Relaxed structures from a DFT study of hexafluoroacetylacetone (enol) adsorbed on amorphous InGaZnO4 with 6.9 OH per nm²

They can include metastable forms and reference structures, such as a clean host or a free molecule. Learned potentials proposed many of the starting structures, and made any amorphous part.

A slab (C5F6Ga12H16In12O57Zn12), relaxed in r2SCAN+rVV10 with the first 49 atoms held:
120
Lattice="10.829 0 0 0.3179 10.7511 0 0 0 33" pbc="T T F"
H 6.159 1.301 5.038
H 9.985 6.903 5
O 6.706 1.677 5.732
H 1.831 8.44 5.737
O 10.09 6.826 5.95
H 6.772 5.285 6.134
O 8.868 9.608 6.05
O 2.513 8.651 6.381
H 3.297 10.146 6.561
Zn 3.717 7.121 6.902
Zn 6.086 3.032 7.03
O 6.423 4.947 6.963
O 2.601 5.678 7.016
In 7.698 0.346 7.124
Zn 0.766 6.134 7.088
Ga 9.493 8.29 7.071
O 3.888 10.652 7.162
O 5.386 7.717 7.442
O 4.489 2.702 8.114
O 0.259 7.92 8.051
O 1.716 3.176 8.243
Zn 1.709 9.127 8.236
Ga 4.83 9.322 8.173
O 7.258 2.042 8.269
In 2.622 1.39 8.402
H 9.552 5.044 8.396
O 10.501 5.272 8.447
O 8.415 7.617 8.45
O 6.345 10.305 8.376
In 3.377 4.463 8.578
In 6.727 6.307 8.645
O 9.246 10.389 8.787
O 0.994 0.127 8.881
O 3.435 8.629 9.243
In 5.629 1.426 9.6
O 8.09 4.944 9.619
O 4.987 5.459 9.582
Ga 10.218 0.599 9.681
O 9.913 2.411 9.734
Zn 8.079 2.971 9.749
In 10.23 7.105 9.838
In 7.68 9.351 9.783
In 0.573 3.853 9.89
O 3.678 0.929 10.12
O 2.184 5.177 10.183
Zn 4.381 7.154 10.381
O 6.287 7.765 10.385
O 6.467 2.804 10.964
Zn 2.419 8.977 10.968
O 0.559 8.509 10.883
O 6.58 0.072 10.972
O 1.551 2.356 11.112
O 10.411 5.541 11.205
Zn 5.658 4.559 11.274
Ga 8.689 4.983 11.425
O 9.962 0.329 11.524
O 8.756 8.309 11.467
Ga 2.922 1.191 11.881
O 3.282 7.305 11.9
Ga 7.092 7.538 12.056
Ga 10.275 9.324 12.103
O 8.944 3.329 12.208
O 7.216 5.72 12.242
In 2.275 5.435 12.271
O 3.101 10.09 12.319
In 10.763 2.159 12.429
In 6.498 1.218 12.62
O 4.229 4.601 12.609
O 4.452 1.733 12.908
O 6.01 8.455 13.191
Zn 4.089 8.567 13.181
O 1.61 1.267 13.425
O 0.972 4.025 13.502
Ga 4.853 3.371 13.785
O 1.167 6.567 13.795
O 10.737 9.534 13.868
O 6.67 2.869 14.003
Ga 8.453 3.341 14.011
O 7.757 10.711 14.05
Zn 1.857 10.234 14.199
H 1.688 7.248 14.274
O 9.77 2.104 14.423
O 9.095 4.986 14.617
Ga 6.932 9.179 14.618
Zn 9.217 0.323 14.734
O 2.85 8.61 14.716
Ga 0.177 5.268 14.752
O 8.225 7.835 14.824
O 6.032 5.533 14.906
In 1.647 2.533 15.028
Ga 7.731 6.115 15.232
O 3.726 3.244 15.308
Zn 10.067 8.421 15.371
H 3.337 8.72 15.543
H 5.542 5.647 15.729
O 5.694 9.258 15.935
O 1.585 0.664 15.993
H 4.174 2.787 16.029
O 10.719 6.738 16.117
O 0.866 4.122 16.157
O 10.029 10.133 16.348
H 5.763 10.036 16.494
H 0.822 0.457 16.55
F 7.684 3.111 16.821
H 1.457 4.577 16.767
O 7.789 5.916 17.117
H 9.52 10.101 17.161
C 10.455 6.697 17.51
C 8.649 5.072 17.689
H 8.681 7.371 17.728
O 9.579 7.745 17.841
F 1.403 8.244 17.832
F 1.908 6.136 17.922
C 8.065 3.716 17.986
C 9.922 5.367 17.963
C 0.945 7.053 18.222
H 10.564 4.655 18.457
F 8.922 2.889 18.593
F 6.958 3.793 18.74
F 0.816 7.061 19.548

A slab (C5F6Ga12H16In12O57Zn12), relaxed in r2SCAN+rVV10 with the first 49 atoms held:
120
Lattice="10.829 0 0 0.3179 10.7511 0 0 0 33" pbc="T T F"
H 6.159 1.301 5.038
H 9.985 6.903 5
O 6.706 1.677 5.732
H 1.831 8.44 5.737
O 10.09 6.826 5.95
H 6.772 5.285 6.134
O 8.868 9.608 6.05
O 2.513 8.651 6.381
H 3.297 10.146 6.561
Zn 3.717 7.121 6.902
Zn 6.086 3.032 7.03
O 6.423 4.947 6.963
O 2.601 5.678 7.016
In 7.698 0.346 7.124
Zn 0.766 6.134 7.088
Ga 9.493 8.29 7.071
O 3.888 10.652 7.162
O 5.386 7.717 7.442
O 4.489 2.702 8.114
O 0.259 7.92 8.051
O 1.716 3.176 8.243
Zn 1.709 9.127 8.236
Ga 4.83 9.322 8.173
O 7.258 2.042 8.269
In 2.622 1.39 8.402
H 9.552 5.044 8.396
O 10.501 5.272 8.447
O 8.415 7.617 8.45
O 6.345 10.305 8.376
In 3.377 4.463 8.578
In 6.727 6.307 8.645
O 9.246 10.389 8.787
O 0.994 0.127 8.881
O 3.435 8.629 9.243
In 5.629 1.426 9.6
O 8.09 4.944 9.619
O 4.987 5.459 9.582
Ga 10.218 0.599 9.681
O 9.913 2.411 9.734
Zn 8.079 2.971 9.749
In 10.23 7.105 9.838
In 7.68 9.351 9.783
In 0.573 3.853 9.89
O 3.678 0.929 10.12
O 2.184 5.177 10.183
Zn 4.381 7.154 10.381
O 6.287 7.765 10.385
O 6.467 2.804 10.964
Zn 2.419 8.977 10.968
O 0.563 8.503 10.883
O 6.591 0.073 10.981
O 1.537 2.352 11.121
O 10.405 5.548 11.215
Zn 5.698 4.582 11.252
Ga 8.687 4.98 11.438
O 8.761 8.333 11.444
O 9.982 0.352 11.528
Ga 2.892 1.201 11.867
O 3.283 7.319 11.898
Ga 7.117 7.55 12.081
Ga 10.279 9.348 12.075
O 8.921 3.293 12.165
O 7.19 5.724 12.218
In 2.295 5.42 12.279
O 3.022 10.115 12.334
In 10.789 2.188 12.497
In 6.524 1.241 12.611
O 4.271 4.63 12.583
O 4.453 1.663 12.861
Zn 4.066 8.605 13.15
O 5.975 8.485 13.181
O 1.681 1.376 13.498
O 0.973 4.039 13.524
Ga 4.751 3.283 13.694
O 10.782 9.62 13.83
O 1.328 6.559 13.866
O 6.596 2.939 14.003
Ga 8.394 3.319 13.96
O 7.337 0.039 14.167
Zn 1.862 10.306 14.168
H 1.862 7.257 14.308
O 9.677 2.061 14.402
O 9.106 4.931 14.438
O 8.348 7.903 14.402
Ga 6.992 9.15 14.565
Ga 0.211 5.289 14.746
O 2.873 8.668 14.726
Zn 9.182 0.294 14.796
In 1.666 2.554 15.195
O 3.641 3.36 15.158
Zn 10.315 8.396 15.225
Ga 8.513 6.368 15.366
H 3.292 8.74 15.59
O 10.268 6.649 15.931
O 1.459 0.607 15.966
H 4.016 3.695 15.994
O 6.115 8.689 16.119
O 0.686 4.114 16.181
O 9.929 9.969 16.356
O 6.998 6.261 16.477
H 6.486 7.13 16.476
H 0.796 0.402 16.634
F 8.128 3.678 16.724
H 6.439 5.421 16.656
H 5.855 9.38 16.734
O 5.544 4.184 16.958
H 1.001 4.427 17.034
H 9.322 9.914 17.098
F 7.856 1.635 17.381
C 5.929 3.086 17.446
C 7.453 2.901 17.599
O 2.918 2.784 17.65
C 5.173 2.022 17.918
F 3.932 10.315 17.924
C 3.762 1.959 18.01
H 5.722 1.176 18.31
C 3.261 0.644 18.67
F 1.944 0.623 18.83
F 7.86 3.249 18.826
F 3.825 0.468 19.881

A slab (C5F6Ga12H16In12O57Zn12), relaxed in r2SCAN+rVV10 with the first 49 atoms held:
120
Lattice="10.829 0 0 0.3179 10.7511 0 0 0 33" pbc="T T F"
H 6.159 1.301 5.038
H 9.985 6.903 5
O 6.706 1.677 5.732
H 1.831 8.44 5.737
O 10.09 6.826 5.95
H 6.772 5.285 6.134
O 8.868 9.608 6.05
O 2.513 8.651 6.381
H 3.297 10.146 6.561
Zn 3.717 7.121 6.902
Zn 6.086 3.032 7.03
O 6.423 4.947 6.963
O 2.601 5.678 7.016
In 7.698 0.346 7.124
Zn 0.766 6.134 7.088
Ga 9.493 8.29 7.071
O 3.888 10.652 7.162
O 5.386 7.717 7.442
O 4.489 2.702 8.114
O 0.259 7.92 8.051
O 1.716 3.176 8.243
Zn 1.709 9.127 8.236
Ga 4.83 9.322 8.173
O 7.258 2.042 8.269
In 2.622 1.39 8.402
H 9.552 5.044 8.396
O 10.501 5.272 8.447
O 8.415 7.617 8.45
O 6.345 10.305 8.376
In 3.377 4.463 8.578
In 6.727 6.307 8.645
O 9.246 10.389 8.787
O 0.994 0.127 8.881
O 3.435 8.629 9.243
In 5.629 1.426 9.6
O 8.09 4.944 9.619
O 4.987 5.459 9.582
Ga 10.218 0.599 9.681
O 9.913 2.411 9.734
Zn 8.079 2.971 9.749
In 10.23 7.105 9.838
In 7.68 9.351 9.783
In 0.573 3.853 9.89
O 3.678 0.929 10.12
O 2.184 5.177 10.183
Zn 4.381 7.154 10.381
O 6.287 7.765 10.385
O 6.467 2.804 10.964
Zn 2.419 8.977 10.968
O 0.572 8.49 10.908
O 6.583 0.099 10.954
O 10.421 5.528 11.21
O 1.514 2.37 11.251
Zn 5.709 4.608 11.258
Ga 8.692 4.981 11.428
O 8.791 8.319 11.371
O 10.009 0.333 11.546
Ga 2.887 1.235 11.817
O 3.247 7.348 11.865
Ga 10.26 9.313 12.097
O 8.929 3.302 12.197
O 7.183 5.7 12.191
Ga 7.169 7.56 12.185
In 2.262 5.462 12.252
O 2.917 10.202 12.323
In 6.399 1.268 12.581
In 10.726 2.164 12.58
O 4.246 4.7 12.587
O 4.324 1.754 12.922
O 5.883 8.605 13.038
Zn 4.037 8.622 13.101
O 0.977 4.087 13.555
Ga 4.742 3.382 13.717
O 1.425 1.336 13.802
O 1.278 6.654 13.759
O 10.706 9.615 13.888
O 7.188 0.026 14.009
O 6.541 2.981 13.956
Ga 8.314 3.399 13.966
O 8.111 7.813 14.015
Zn 1.82 10.219 14.039
H 1.841 7.299 14.235
O 9.47 2.034 14.482
O 9.133 4.925 14.514
Ga 6.883 9.142 14.509
Zn 8.976 0.208 14.621
Ga 0.183 5.437 14.717
O 2.895 8.697 14.688
In 1.768 2.799 15.171
O 3.774 3.532 15.307
Ga 8.406 6.473 15.257
H 3.457 8.807 15.467
Zn 10.482 8.591 15.571
H 3.802 4.411 15.705
H 10.276 2.004 15.803
O 10.174 6.782 15.818
O 5.811 8.881 15.962
O 1.166 4.601 16.146
O 2.723 0.955 16.193
O 8.985 9.75 16.153
O 6.994 6.131 16.301
H 6.422 6.913 16.323
F 5.411 1.222 16.486
O 0.18 1.938 16.512
H 0.4 0.992 16.58
O 1.059 9.748 16.622
H 6.206 9.267 16.751
H 0.74 4.624 17.007
H 9.041 10.093 17.048
C 3.292 0.362 17.124
C 4.655 0.95 17.547
C 1.893 9.402 17.512
F 1.856 7.047 17.573
C 3.11 9.999 17.819
F 4.454 2.091 18.225
F 5.357 0.12 18.349
C 1.525 8.132 18.297
F 11.036 8.086 18.527
H 3.704 9.568 18.609
F 2.153 8.042 19.475

A slab (C5F6Ga12H16In12O57Zn12), relaxed in r2SCAN+rVV10 with the first 49 atoms held:
120
Lattice="10.829 0 0 0.3179 10.7511 0 0 0 33" pbc="T T F"
H 6.159 1.301 5.038
H 9.985 6.903 5
O 6.706 1.677 5.732
H 1.831 8.44 5.737
O 10.09 6.826 5.95
H 6.772 5.285 6.134
O 8.868 9.608 6.05
O 2.513 8.651 6.381
H 3.297 10.146 6.561
Zn 3.717 7.121 6.902
Zn 6.086 3.032 7.03
O 6.423 4.947 6.963
O 2.601 5.678 7.016
In 7.698 0.346 7.124
Zn 0.766 6.134 7.088
Ga 9.493 8.29 7.071
O 3.888 10.652 7.162
O 5.386 7.717 7.442
O 4.489 2.702 8.114
O 0.259 7.92 8.051
O 1.716 3.176 8.243
Zn 1.709 9.127 8.236
Ga 4.83 9.322 8.173
O 7.258 2.042 8.269
In 2.622 1.39 8.402
H 9.552 5.044 8.396
O 10.501 5.272 8.447
O 8.415 7.617 8.45
O 6.345 10.305 8.376
In 3.377 4.463 8.578
In 6.727 6.307 8.645
O 9.246 10.389 8.787
O 0.994 0.127 8.881
O 3.435 8.629 9.243
In 5.629 1.426 9.6
O 8.09 4.944 9.619
O 4.987 5.459 9.582
Ga 10.218 0.599 9.681
O 9.913 2.411 9.734
Zn 8.079 2.971 9.749
In 10.23 7.105 9.838
In 7.68 9.351 9.783
In 0.573 3.853 9.89
O 3.678 0.929 10.12
O 2.184 5.177 10.183
Zn 4.381 7.154 10.381
O 6.287 7.765 10.385
O 6.467 2.804 10.964
Zn 2.419 8.977 10.968
O 0.559 8.511 10.882
O 6.573 0.07 10.972
O 1.54 2.36 11.121
O 10.392 5.521 11.199
Zn 5.676 4.567 11.285
O 9.966 0.335 11.523
Ga 8.681 4.947 11.459
O 8.765 8.315 11.462
Ga 2.902 1.191 11.877
O 3.31 7.318 11.904
Ga 7.111 7.545 12.043
Ga 10.281 9.333 12.103
O 7.195 5.724 12.229
O 8.906 3.296 12.273
In 2.329 5.43 12.269
O 3.072 10.102 12.316
In 10.747 2.167 12.438
In 6.557 1.266 12.593
O 4.313 4.659 12.698
O 4.453 1.694 12.879
O 6.008 8.395 13.212
Zn 4.098 8.616 13.169
O 1.618 1.3 13.448
O 1.029 4.064 13.512
O 1.21 6.62 13.698
Ga 4.781 3.271 13.794
O 10.756 9.565 13.867
O 6.633 2.889 14.001
O 7.813 10.715 13.971
Ga 8.436 3.354 14.134
H 1.732 7.284 14.197
Zn 1.862 10.26 14.205
H 5.743 5.862 14.281
O 9.132 5.087 14.437
O 9.801 2.111 14.456
Ga 6.94 9.225 14.582
Zn 9.24 0.321 14.744
Ga 0.195 5.338 14.67
O 2.88 8.654 14.714
O 8.244 7.894 14.762
In 1.509 2.545 15.076
O 6.123 5.605 15.133
Ga 7.839 6.17 15.212
O 3.607 3.218 15.269
Zn 10.083 8.417 15.314
H 3.392 8.764 15.526
H 3.771 3.926 15.904
O 5.682 9.42 15.864
O 1.432 0.654 16.003
O 10.799 6.775 15.976
O 0.624 4.117 16.185
H 5.684 10.297 16.256
O 8.116 3.547 16.363
O 9.882 10.057 16.394
H 0.698 0.426 16.586
H 10.632 3.833 16.607
F 7.11 1.155 16.736
H 10.429 6.504 16.821
O 8.146 6.272 17.123
H 9.187 10.057 17.059
C 7.313 3.463 17.302
F 5.353 2.125 17.549
C 6.693 2.081 17.606
C 7.434 5.78 18.061
C 6.948 4.497 18.188
F 6.594 7.896 18.682
F 7.036 1.668 18.838
H 6.318 4.261 19.033
C 7.17 6.797 19.177
F 8.339 7.161 19.735
F 6.384 6.315 20.149
